Relaxed structures: Fm-3m Ag(111) on P63/mmc Ru(10-11)

7 cells of Ag(111) on 4 of Ru(10-11), with [1-21] along [2-1-1-3]; the film is strained by +4.0% and −0.1% in the plane and −1.4% along its normal. The learned potential PET-MAD placed the film on the substrate, for up to three pairs of terminations. DFT then relaxed up to 6 Å on each side of the interface, with the rest of the substrate held and the rest of the film rigid, and the same atoms of each slab alone.

The interface (Ag35Ru48), relaxed in r2SCAN+rVV10:
83
Lattice="1.3496 4.8653 0 -9.4471 4.8653 0 0 0 35.84" pbc="T T F"
Ru -8.099 4.692 6.966
Ru -5.4 4.692 6.966
Ru -2.7 4.692 6.966
Ru -0.001 4.692 6.966
Ru -4.049 2.472 7.25
Ru -1.35 2.472 7.25
Ru -8.098 7.337 7.25
Ru -5.398 7.337 7.25
Ru -0.002 0.918 8.922
Ru -6.75 5.783 8.922
Ru -4.051 5.783 8.922
Ru -1.352 5.783 8.922
Ru -5.399 3.544 9.226
Ru -2.7 3.544 9.226
Ru 0 3.544 9.226
Ru -6.748 8.409 9.226
Ru -1.35 2.057 10.976
Ru -8.098 6.922 10.976
Ru -5.399 6.922 10.976
Ru -2.7 6.922 10.976
Ru -6.748 4.677 11.312
Ru -4.049 4.677 11.312
Ru -1.35 4.677 11.312
Ru -8.098 9.542 11.312
Ru -5.393 3.186 13.007
Ru -2.698 3.183 13.008
Ru 0.001 3.186 13.003
Ru -6.742 8.053 12.999
Ru -1.352 0.932 13.348
Ru -8.096 5.801 13.342
Ru -5.394 5.796 13.347
Ru -2.699 5.793 13.353
Ru -6.744 4.334 15.074
Ru -4.049 4.33 15.094
Ru -1.349 4.328 15.087
Ru -8.09 9.197 15.062
Ru -2.705 2.078 15.421
Ru 0.002 2.081 15.411
Ru -6.742 6.949 15.401
Ru -4.05 6.941 15.416
Ru -8.085 5.429 17.046
Ru -5.404 5.42 17.086
Ru -2.689 5.384 17.103
Ru 0.024 5.388 17.054
Ru -5.405 8.062 17.349
Ru -4.076 3.173 17.373
Ru -1.385 3.166 17.377
Ru -8.103 8.07 17.354
Ag -3.917 6.481 19.438
Ag -1.009 5.933 19.502
Ag -6.777 6.976 19.529
Ag -8.928 4.974 19.59
Ag -0.115 2.937 19.734
Ag -2.925 3.852 19.701
Ag -5.873 4.345 19.653
Ag -0.689 1.296 21.917
Ag -3.581 2.039 21.86
Ag -4.318 4.827 21.933
Ag -7.233 5.469 21.905
Ag -5.102 7.554 21.872
Ag -7.94 8.245 21.938
Ag -1.395 4.131 21.955
Ag -1.921 2.459 24.225
Ag -4.813 3.154 24.225
Ag 0.2 4.544 24.225
Ag -2.692 5.239 24.225
Ag -5.584 5.934 24.225
Ag -8.476 6.63 24.225
Ag -6.355 8.715 24.225
Ag -0.291 2.911 26.529
Ag -3.183 3.606 26.529
Ag -6.075 4.301 26.529
Ag -8.967 4.997 26.529
Ag -1.062 5.691 26.529
Ag -3.954 6.387 26.529
Ag -6.846 7.082 26.529
Ag -0.781 1.276 28.842
Ag -3.673 1.971 28.842
Ag -1.552 4.056 28.842
Ag -4.444 4.752 28.842
Ag -7.336 5.447 28.842
Ag -5.215 7.532 28.842
Ag -8.107 8.227 28.842

The strained slab of Fm-3m Ag(111) alone (Ag35), relaxed in r2SCAN+rVV10:
35
Lattice="1.3496 4.8653 0 -9.4471 4.8653 0 0 0 22.4" pbc="T T F"
Ag -0.191 2.949 6.583
Ag -3.083 3.644 6.583
Ag -5.975 4.34 6.583
Ag -8.867 5.035 6.583
Ag -0.962 5.73 6.583
Ag -3.854 6.425 6.583
Ag -6.746 7.12 6.583
Ag -0.68 1.315 8.896
Ag -3.572 2.01 8.896
Ag -1.451 4.095 8.896
Ag -4.343 4.79 8.896
Ag -7.235 5.485 8.896
Ag -5.114 7.57 8.896
Ag -8.007 8.265 8.896
Ag -1.939 2.462 11.2
Ag -4.831 3.157 11.2
Ag 0.182 4.547 11.2
Ag -2.71 5.242 11.2
Ag -5.602 5.937 11.2
Ag -8.494 6.632 11.2
Ag -6.373 8.717 11.2
Ag -0.309 2.914 13.503
Ag -3.201 3.609 13.503
Ag -6.093 4.304 13.503
Ag -8.985 4.999 13.503
Ag -1.08 5.694 13.503
Ag -3.972 6.389 13.503
Ag -6.864 7.084 13.503
Ag -0.798 1.279 15.817
Ag -3.69 1.974 15.817
Ag -1.57 4.059 15.817
Ag -4.462 4.754 15.817
Ag -7.354 5.449 15.817
Ag -5.233 7.534 15.817
Ag -8.125 8.229 15.817
